Relaxed surfaces of MnAlGe (P4/nmm)

Miller indices refer to the conventional cell with roughly a = 3.9 Å, c = 5.9 Å. A slab's termination, or an adsorbate's site, needn't be the most stable one. Unless it was free, the lattice is the bulk crystal's, which may come from another functional.

A (111) slab (8 Al, 8 Ge and 8 Mn atoms, net moment 16.6 μB), relaxed in RPBE:
24
Lattice="5.538 0 0 2.769 6.6067 0 0 0 22.9269" pbc="T T F"
Ge 4.154 0.8 7.176
Al 1.385 0.951 7.346
Mn 2.786 5.47 7.855
Mn 5.521 5.47 7.855
Al 4.154 3.296 7.973
Ge 6.923 3.429 8.025
Ge 4.154 6.368 9.801
Al 6.923 6.502 9.772
Mn 2.76 4.29 10.197
Mn 5.547 4.29 10.197
Al 1.385 2.157 10.62
Ge 4.154 2.238 10.71
Ge 6.923 5.173 12.217
Al 4.154 5.253 12.307
Mn 2.778 3.12 12.73
Mn 5.529 3.12 12.73
Ge 1.385 1.042 13.126
Al 4.154 0.908 13.155
Ge 4.154 3.982 14.901
Al 6.923 4.115 14.954
Mn 2.752 1.941 15.072
Mn 5.555 1.941 15.072
Al 4.154 6.46 15.581
Ge 4.154 0.004 15.751

A (111) slab with H added as an adsorbate (16 Al, 16 Ge, 1 H and 16 Mn atoms, net moment 33.5 μB), relaxed in RPBE with the first 24 atoms held:
49
Lattice="2.769 6.6067 0 -8.307 6.6067 0 0 0 22.9269" pbc="T T F"
Ge -4.154 7.406 5.926
Ge 1.385 7.406 5.926
Al -6.923 7.558 6.096
Al -1.385 7.558 6.096
Mn -5.555 5.47 6.605
Mn -2.752 5.47 6.605
Mn -0.017 5.47 6.605
Mn -5.521 12.076 6.605
Al -1.385 3.296 6.723
Al -4.154 9.902 6.723
Ge -4.154 3.429 6.775
Ge 1.385 3.429 6.775
Al -4.154 6.502 8.522
Al 1.385 6.502 8.522
Ge -6.923 6.368 8.551
Ge -1.385 6.368 8.551
Mn -2.778 4.29 8.947
Mn 0.009 4.29 8.947
Mn -5.547 10.897 8.947
Mn -2.76 10.897 8.947
Al -6.923 8.764 9.37
Al -1.385 8.764 9.37
Ge -1.385 2.238 9.46
Ge -4.154 8.844 9.46
Ge -4.152 5.188 10.937
Ge 1.385 5.175 10.971
Al -1.381 5.249 11.06
Al -4.156 11.853 11.056
Mn -2.765 3.12 11.485
Mn -0.003 3.114 11.473
Mn -5.531 9.721 11.477
Mn -2.773 9.728 11.486
Al -4.143 7.515 11.927
Al 1.377 7.516 11.917
Ge -6.921 7.639 11.874
Ge -1.385 7.648 11.878
Ge -1.375 3.95 13.64
Al -4.152 4.192 13.563
Ge -4.157 10.578 13.649
Al 1.386 4.104 13.702
Mn 0.019 1.923 13.819
Mn -5.55 8.536 13.825
Mn -2.724 8.54 13.887
Mn -0.041 8.535 13.882
Al -6.92 6.447 14.331
Al -1.382 6.411 14.287
Ge -4.157 6.594 14.532
Ge 1.394 6.593 14.514
H -1.38 9.31 14.771

A (111) slab with S added as an adsorbate (16 Al, 16 Ge, 16 Mn and 1 S atoms, net moment 33 μB), relaxed in RPBE with the first 24 atoms held:
49
Lattice="2.769 6.6067 0 -8.307 6.6067 0 0 0 22.9269" pbc="T T F"
Ge -4.154 7.406 5.926
Ge 1.385 7.406 5.926
Al -6.923 7.558 6.096
Al -1.385 7.558 6.096
Mn -5.555 5.47 6.605
Mn -2.752 5.47 6.605
Mn -0.017 5.47 6.605
Mn -5.521 12.076 6.605
Al -1.385 3.296 6.723
Al -4.154 9.902 6.723
Ge -4.154 3.429 6.775
Ge 1.385 3.429 6.775
Al -4.154 6.502 8.522
Al 1.385 6.502 8.522
Ge -6.923 6.368 8.551
Ge -1.385 6.368 8.551
Mn -2.778 4.29 8.947
Mn 0.009 4.29 8.947
Mn -5.547 10.897 8.947
Mn -2.76 10.897 8.947
Al -6.923 8.764 9.37
Al -1.385 8.764 9.37
Ge -1.385 2.238 9.46
Ge -4.154 8.844 9.46
Ge -4.149 5.199 10.936
Ge 1.38 5.172 10.972
Al -4.163 11.855 11.046
Al -1.376 5.258 11.06
Mn -2.77 3.13 11.483
Mn -0.003 3.102 11.464
Mn -5.535 9.716 11.463
Mn -2.767 9.745 11.485
Al -4.134 7.527 11.934
Al 1.371 7.509 11.932
Ge -6.92 7.632 11.869
Ge -1.384 7.666 11.905
Ge -1.372 3.913 13.587
Al -4.148 4.232 13.617
Ge -4.165 10.57 13.606
Al 1.382 4.101 13.676
Mn 0.028 1.903 13.823
Mn -5.562 8.541 13.816
Mn -2.725 8.541 13.924
Mn -0.031 8.504 13.926
Al -1.395 6.358 14.241
Al -6.907 6.428 14.335
Ge -4.161 6.628 14.542
Ge 1.4 6.562 14.532
S -1.367 9.472 15.506

A (111) slab (16 Al, 16 Ge and 16 Mn atoms, net moment 33.1 μB), relaxed in RPBE with the first 24 atoms held:
48
Lattice="2.769 6.6067 0 -8.307 6.6067 0 0 0 22.9269" pbc="T T F"
Ge -4.154 7.406 5.926
Ge 1.385 7.406 5.926
Al -6.923 7.558 6.096
Al -1.385 7.558 6.096
Mn -5.555 5.47 6.605
Mn -2.752 5.47 6.605
Mn -0.017 5.47 6.605
Mn -5.521 12.076 6.605
Al -1.385 3.296 6.723
Al -4.154 9.902 6.723
Ge -4.154 3.429 6.775
Ge 1.385 3.429 6.775
Al -4.154 6.502 8.522
Al 1.385 6.502 8.522
Ge -6.923 6.368 8.551
Ge -1.385 6.368 8.551
Mn -2.778 4.29 8.947
Mn 0.009 4.29 8.947
Mn -5.547 10.897 8.947
Mn -2.76 10.897 8.947
Al -6.923 8.764 9.37
Al -1.385 8.764 9.37
Ge -1.385 2.238 9.46
Ge -4.154 8.844 9.46
Ge -4.153 5.172 10.967
Ge 1.385 5.173 10.966
Al -1.384 5.252 11.056
Al -4.153 11.858 11.056
Mn -2.759 3.118 11.479
Mn -0.008 3.118 11.478
Mn -5.529 9.725 11.478
Mn -2.778 9.725 11.479
Al -4.152 7.514 11.907
Al 1.386 7.515 11.907
Ge -6.922 7.646 11.877
Ge -1.384 7.647 11.877
Ge -1.382 3.979 13.65
Al -4.152 4.11 13.708
Al 1.386 4.11 13.707
Ge -4.151 10.585 13.65
Mn 0.019 1.937 13.822
Mn -5.553 8.545 13.822
Mn -2.75 8.544 13.824
Mn -0.015 8.544 13.823
Al -6.92 6.457 14.332
Al -1.382 6.457 14.332
Ge -4.152 6.608 14.502
Ge 1.387 6.608 14.501
